Relaxed crystal structures

Ag2Au8Al (C2/m), relaxed in r2SCAN:
{"group": "C2/m", "cell": {"a": 14.744, "b": 4.138, "c": 6.441, "beta": 105.59}, "sites": [["Ag", "4i", 0.2768, 0, 0.3683], ["Au", "4i", 0.0893, 0, 0.4331], ["Au", "4i", 0.1782, 0, 0.9082], ["Au", "4i", 0.3642, 0, 0.826], ["Au", "4i", 0.4558, 0, 0.2698], ["Al", "2a", 0, 0, 0]]}

Au2AlO2 (P-3m1), relaxed in r2SCAN:
{"group": "P-3m1", "cell": {"a": 2.866, "c": 8.707}, "sites": [["Al", "1a", 0, 0, 0], ["O", "2d", "1/3", "2/3", 0.1094], ["Au", "2d", "1/3", "2/3", 0.3639]]}

Au2AlO2 (P-3m1), relaxed in r2SCAN:
{"group": "P-3m1", "cell": {"a": 2.854, "c": 8.583}, "sites": [["Al", "1a", 0, 0, 0], ["O", "2d", "1/3", "2/3", 0.1129], ["Au", "2d", "2/3", "1/3", 0.3625]]}

Au4AlO2 (R-3m), relaxed in r2SCAN:
{"group": "R-3m", "cell": {"a": 2.881, "c": 40.433}, "sites": [["Au", "6c", 0, 0, 0.197], ["Au", "6c", 0, 0, 0.4114], ["Al", "3a", 0, 0, 0], ["O", "6c", 0, 0, 0.3568]]}

Pt5Au3Al (C2/m), relaxed in r2SCAN:
{"group": "C2/m", "cell": {"a": 4.819, "b": 8.601, "c": 13.766, "beta": 88.35}, "sites": [["Al", "4i", 0.1826, 0, 0.0861], ["Pt", "8j", 0.1846, 0.3433, 0.0738], ["Pt", "4i", 0.5001, 0, 0.2376], ["Pt", "8j", 0.5034, 0.3341, 0.2357], ["Au", "4i", 0.8327, 0, 0.4102], ["Au", "8j", 0.8314, 0.3335, 0.4106]]}

Au6AlSe2 (C2), relaxed in r2SCAN:
{"group": "C2", "cell": {"a": 5.596, "b": 5.585, "c": 12.408, "beta": 100.93}, "sites": [["Au", "4c", 0.0534, 0, 0.6832], ["Au", "4c", 0.0566, 0.4973, 0.6772], ["Au", "4c", 0.249, 0.2435, 0.5006], ["Al", "2a", 0, 0.7093, 0], ["Se", "4c", 0.238, 0.9209, 0.8881]]}

Au4AlS4 (I-42m), relaxed in r2SCAN:
{"group": "I-42m", "cell": {"a": 6.761, "c": 9.074}, "sites": [["Al", "2a", 0, 0, 0], ["S", "8i", 0.2042, 0.2042, 0.1362], ["Au", "8g", 0.3027, 0, 0.5]]}

Au4AlS2 (P-3), relaxed in r2SCAN:
{"group": "P-3", "cell": {"a": 5.97, "c": 12.079}, "sites": [["Al", "1a", 0, 0, 0], ["Al", "2d", "1/3", "2/3", 0.0034], ["S", "6g", 0.3359, 0.0097, 0.1089], ["Au", "2d", "1/3", "2/3", 0.3148], ["Au", "6g", 0.8114, 0.6665, 0.307], ["Au", "1b", 0, 0, 0.5], ["Au", "3f", 0.5, 0, 0.5]]}

AuAlS2 (P63/mmc), relaxed in r2SCAN:
{"group": "P6_3/mmc", "cell": {"a": 3.541, "c": 14.285}, "sites": [["Al", "2a", 0, 0, 0], ["Au", "2c", "1/3", "2/3", 0.25], ["S", "4f", "1/3", "2/3", 0.089]]}

AuAlSe2 (C2), relaxed in r2SCAN:
{"group": "C2", "cell": {"a": 4.983, "b": 6.037, "c": 6.421, "beta": 91.12}, "sites": [["Au", "2a", 0, 0, 0], ["Al", "2b", 0, 0.2729, 0.5], ["Se", "4c", 0.1924, 0.5647, 0.2831]]}

Au7Al4S10 (Ibam), relaxed in r2SCAN:
{"group": "Ibam", "cell": {"a": 6.583, "b": 9.209, "c": 31.284}, "sites": [["Al", "8h", 0, 0, 0.048], ["Al", "8h", 0, 0, 0.1458], ["S", "8j", 0.1908, 0.1283, 0], ["S", "16k", 0.1894, 0.8721, 0.0951], ["S", "16k", 0.2057, 0.1403, 0.1868], ["Au", "4d", 0.5, 0, 0], ["Au", "8i", 0.5, 0, 0.0921], ["Au", "8i", 0.5, 0, 0.1812], ["Au", "8f", 0.2048, 0, 0.25]]}

Au6AlSe2 (P21/m), relaxed in r2SCAN:
{"group": "P2_1/m", "cell": {"a": 3.973, "b": 3.99, "c": 23.733, "beta": 90.93}, "sites": [["Au", "2e", 0.0127, 0.25, 0.046], ["Au", "2e", 0.5082, 0.75, 0.0461], ["Au", "2e", 0.5316, 0.25, 0.139], ["Au", "2e", 0.0249, 0.75, 0.1379], ["Au", "2e", 0.0152, 0.25, 0.2326], ["Au", "2e", 0.5255, 0.75, 0.2272], ["Se", "2e", 0.3122, 0.25, 0.3285], ["Al", "2e", 0.2298, 0.75, 0.3883], ["Se", "2e", 0.7377, 0.75, 0.4445]]}

Au6AlSe2 (P21/m), relaxed in PBEsol:
{"group": "P2_1/m", "cell": {"a": 3.98, "b": 3.952, "c": 22.774, "beta": 90.32}, "sites": [["Au", "2e", 0.007, 0.25, 0.047], ["Au", "2e", 0.5019, 0.75, 0.0469], ["Au", "2e", 0.5153, 0.25, 0.1416], ["Au", "2e", 0.009, 0.75, 0.1407], ["Au", "2e", -0.004, 0.25, 0.2368], ["Au", "2e", 0.5058, 0.75, 0.2328], ["Se", "2e", 0.3396, 0.25, 0.3317], ["Al", "2e", 0.2388, 0.75, 0.3946], ["Se", "2e", 0.7433, 0.75, 0.4535]]}

Au6AlS2 (P21/m), relaxed in r2SCAN:
{"group": "P2_1/m", "cell": {"a": 3.904, "b": 3.993, "c": 22.604, "beta": 90.73}, "sites": [["Au", "2e", 0.0113, 0.25, 0.0492], ["Au", "2e", 0.507, 0.75, 0.0491], ["Au", "2e", 0.5268, 0.25, 0.1488], ["Au", "2e", 0.0197, 0.75, 0.1465], ["Au", "2e", -0.0004, 0.25, 0.2487], ["Au", "2e", 0.5106, 0.75, 0.2416], ["S", "2e", 0.2859, 0.25, 0.3435], ["Al", "2e", 0.2396, 0.75, 0.3999], ["S", "2e", 0.7444, 0.75, 0.4494]]}
